Relaxed point defects in Lu3AlO6 (R-3)

Each is one defect in a periodic cell, named by the atoms that it adds and removes. Nearby atoms may have rearranged, and its site needn't be the most stable one. Unless it was free, the lattice is the bulk crystal's, which may come from another functional.

One O vacancy (Al8Lu24O47, charge -3, atomic moments summing to 0.4 μB), loosely relaxed in HSE06:
79
Lattice="0 0 -10.4285 -9.06 5.2308 -3.4762 9.06 5.2308 -3.4762" pbc="T T T"
Al -4.475 7.858 -15.618
Lu -1.312 8.843 -15.252
O 2.795 8.109 -14.656
O -3.864 6.312 -14.577
O 5.07 6.356 -14.589
Al 0.007 5.238 -13.882
O -5.212 4.192 -13.166
O 3.894 4.171 -13.169
O 7.475 5.451 -13.061
O -0.98 8.979 -13.074
O 0.971 6.409 -12.782
O 0.576 3.851 -12.668
O -1.536 5.443 -12.736
Lu -3.725 5.74 -12.494
Lu 5.39 5.752 -12.524
Lu 2.316 8.158 -12.496
Al -4.583 2.666 -12.141
Lu -1.413 3.458 -11.774
Lu 2.26 4.916 -11.762
Lu -6.995 4.97 -11.759
Lu -0.783 7.289 -11.714
O -5.518 6.632 -11.572
O 3.603 6.628 -11.543
O -3.01 7.618 -11.525
O 5.59 3.947 -11.178
O 2.943 2.876 -11.126
O -3.549 3.967 -11.102
O 0.833 8.526 -11.035
O -1.031 3.896 -9.711
O 1.668 5.017 -9.698
O 0.967 1.266 -9.56
O -7.3 4.962 -9.584
O -0.692 6.696 -9.622
O -3.959 6.414 -9.254
O 5.079 6.424 -9.275
O 3.058 8.039 -9.171
Lu 2.265 2.94 -9.061
Lu 5.979 4.397 -9.062
Lu -3.101 4.374 -9.018
Lu 0.862 8.276 -9.01
Al -0.03 5.178 -8.665
Lu -0.795 1.936 -8.263
Lu 3.145 6.041 -8.285
Lu -5.942 6.105 -8.263
Lu -2.298 7.516 -8.294
O -0.951 9.242 -8.248
O -3 2.398 -8.092
O 3.972 4.028 -8.116
O -5.083 4.042 -8.028
O 0.613 3.661 -7.71
O -1.678 5.425 -7.614
O 7.072 5.476 -7.584
O 1.023 6.466 -7.644
Al -4.511 2.615 -6.908
Al 4.524 2.621 -6.934
Al -0.071 0.166 -6.257
O -5.462 6.526 -6.179
O 3.502 6.515 -6.214
O -2.836 7.648 -6.215
O 0.591 9.005 -6.027
O 3.018 2.854 -5.835
O -3.565 3.836 -5.758
O 5.432 3.81 -5.718
Lu 0.821 3.125 -5.594
Lu 1.393 7.018 -5.593
Lu -2.226 5.589 -5.532
Lu 6.738 5.586 -5.544
Lu -2.307 2.248 -4.797
Lu -5.358 4.723 -4.817
Lu 3.663 4.721 -4.806
O -7.529 5.015 -4.768
O -0.948 4.03 -4.573
O 1.509 5.025 -4.629
O -0.561 6.705 -4.614
O 1.205 1.63 -4.136
O -2.927 2.473 -2.697
Lu 1.452 1.831 -2.09
O -0.577 1.437 -1.321
Al -0.005 0.014 -0.168

One O vacancy (Al8Lu24O47, charge -4), loosely relaxed in HSE06:
79
Lattice="0 0 -10.4285 -9.06 5.2308 -3.4762 9.06 5.2308 -3.4762" pbc="T T T"
Al -4.479 7.845 -15.618
Lu -1.315 8.884 -15.24
O 2.788 8.119 -14.658
O -3.864 6.297 -14.578
O 5.058 6.369 -14.563
Al 0.015 5.228 -13.894
O -5.21 4.193 -13.166
O 3.893 4.171 -13.158
O 7.462 5.444 -13.132
O -0.925 8.924 -13.064
O -1.538 5.434 -12.753
O 0.979 6.393 -12.786
O 0.577 3.852 -12.662
Lu -3.728 5.743 -12.495
Lu 5.415 5.745 -12.472
Lu 2.314 8.155 -12.497
Al -4.588 2.67 -12.136
Lu -1.416 3.456 -11.784
Lu 2.266 4.914 -11.756
Lu -7.026 5.003 -11.728
Lu -0.777 7.269 -11.715
O -5.51 6.636 -11.576
O 3.603 6.627 -11.53
O -2.999 7.618 -11.524
O 5.562 3.897 -11.177
O 2.933 2.869 -11.118
O -3.552 3.973 -11.106
O 0.85 8.481 -11.018
O -1.038 3.917 -9.73
O 1.671 5.024 -9.697
O 0.962 1.275 -9.596
O -7.303 4.94 -9.561
O -0.695 6.695 -9.609
O -3.963 6.42 -9.257
O 5.062 6.432 -9.261
O 3.061 8.038 -9.159
Lu 6.034 4.422 -9.096
Lu 2.25 2.941 -9.044
Lu -3.102 4.379 -9.024
Lu 0.866 8.264 -9.001
Al -0.037 5.184 -8.666
Lu -0.802 1.915 -8.264
Lu 3.154 6.032 -8.276
Lu -5.953 6.105 -8.273
Lu -2.303 7.518 -8.292
O -0.944 9.234 -8.266
O -3.02 2.43 -8.093
O 3.984 4.029 -8.127
O -5.091 4.049 -8.019
O 0.596 3.697 -7.719
O -1.688 5.428 -7.613
O 7.067 5.469 -7.552
O 1.026 6.471 -7.635
Al -4.513 2.623 -6.902
Al 4.535 2.637 -6.944
Al -0.131 0.207 -6.313
O -5.46 6.52 -6.177
O 3.503 6.514 -6.205
O -2.845 7.639 -6.222
O 0.59 9.017 -6.024
O 3.028 2.865 -5.842
O -3.562 3.836 -5.751
O 5.429 3.816 -5.703
Lu 0.832 3.107 -5.625
Lu 1.39 7.028 -5.587
Lu -2.222 5.59 -5.527
Lu 6.728 5.592 -5.516
Lu -2.29 2.22 -4.819
Lu -5.356 4.717 -4.812
Lu 3.662 4.727 -4.786
O -7.528 5.009 -4.78
O -0.938 4.019 -4.587
O 1.515 5.029 -4.633
O -0.557 6.698 -4.616
O 1.226 1.658 -4.121
O -2.931 2.469 -2.697
Lu 1.458 1.834 -2.079
O -0.573 1.439 -1.346
Al -0.002 0.012 -0.184

One Al vacancy (Al7Lu24O48, net moment 3 μB), relaxed in r2SCAN:
79
Lattice="0 0 -10.4285 -9.06 5.2308 17.3808 0 10.4616 -17.3808" pbc="T T T"
O -1.672 10.675 -21.58
Lu -2.195 10.777 -19.465
O -1.015 9.155 -18.744
O -3.868 11.519 -18.096
O -1.64 10.688 -16.018
Lu -3.73 10.981 -16.003
Lu -1.371 8.718 -15.297
O -0.575 6.628 -15.077
O -3.545 9.158 -14.617
Al 0 5.231 -13.905
O -1.021 9.12 -13.182
O -1.527 5.467 -12.758
O -3.948 11.648 -12.755
O -6.027 13.278 -12.733
Lu -3.113 9.621 -12.553
Lu -1.416 3.49 -11.806
Lu -0.828 7.345 -11.78
Lu -5.933 11.313 -11.776
O -3.002 7.636 -11.578
O -1.018 3.879 -9.713
O -0.644 6.74 -9.716
O -5.544 11.729 -9.695
O -3.971 6.405 -9.282
O -3.608 9.043 -9.257
O -8.436 14.159 -9.066
Al 0 5.231 -8.69
Lu -0.825 2.059 -8.344
Lu -2.315 7.491 -8.33
Lu -5.356 9.943 -8.3
O -1.675 5.435 -7.685
O -6.159 13.274 -7.665
O -0.652 1.555 -6.229
O -2.85 7.64 -6.237
O -5.191 9.399 -6.219
O -3.562 3.82 -5.806
O -8.114 11.68 -5.802
Lu -2.229 5.564 -5.605
Lu -6.775 13.417 -5.601
Al 0 0 -5.214
Al -4.53 7.846 -5.214
Lu -2.285 2.276 -4.827
Lu -6.831 10.128 -4.824
O -0.946 4.013 -4.626
O -5.498 11.872 -4.623
O -3.869 6.294 -4.209
O -6.21 8.052 -4.191
O -8.408 14.138 -4.199
O -2.901 2.418 -2.764
O -7.385 10.257 -2.743
Lu -3.704 5.749 -2.128
Lu -6.746 8.202 -2.098
Lu -8.235 13.633 -2.084
O -0.624 1.533 -1.363
O -5.452 6.65 -1.172
O -5.089 9.287 -1.147
O -3.516 3.964 -0.733
O -8.416 8.953 -0.712
O -8.042 11.814 -0.715
Al -4.53 7.846 0
O -6.058 8.057 1.15
Lu -3.127 4.379 1.348
Lu -8.232 8.348 1.351
Lu -7.644 12.203 1.378
Lu -5.947 6.072 2.125
O -3.033 2.415 2.304
O -5.112 4.044 2.326
O -7.533 10.226 2.329
O -8.039 6.573 2.753
Al -4.53 2.615 3.476
O -5.515 6.534 4.189
O -8.485 9.065 4.648
Lu -7.689 6.974 4.868
Lu -5.33 4.712 5.574
O -7.42 5.005 5.589
O -5.192 4.173 7.667
O -8.045 6.538 8.315
Al -4.53 2.615 8.69
Lu -6.865 4.915 9.036
O -7.388 5.018 11.151
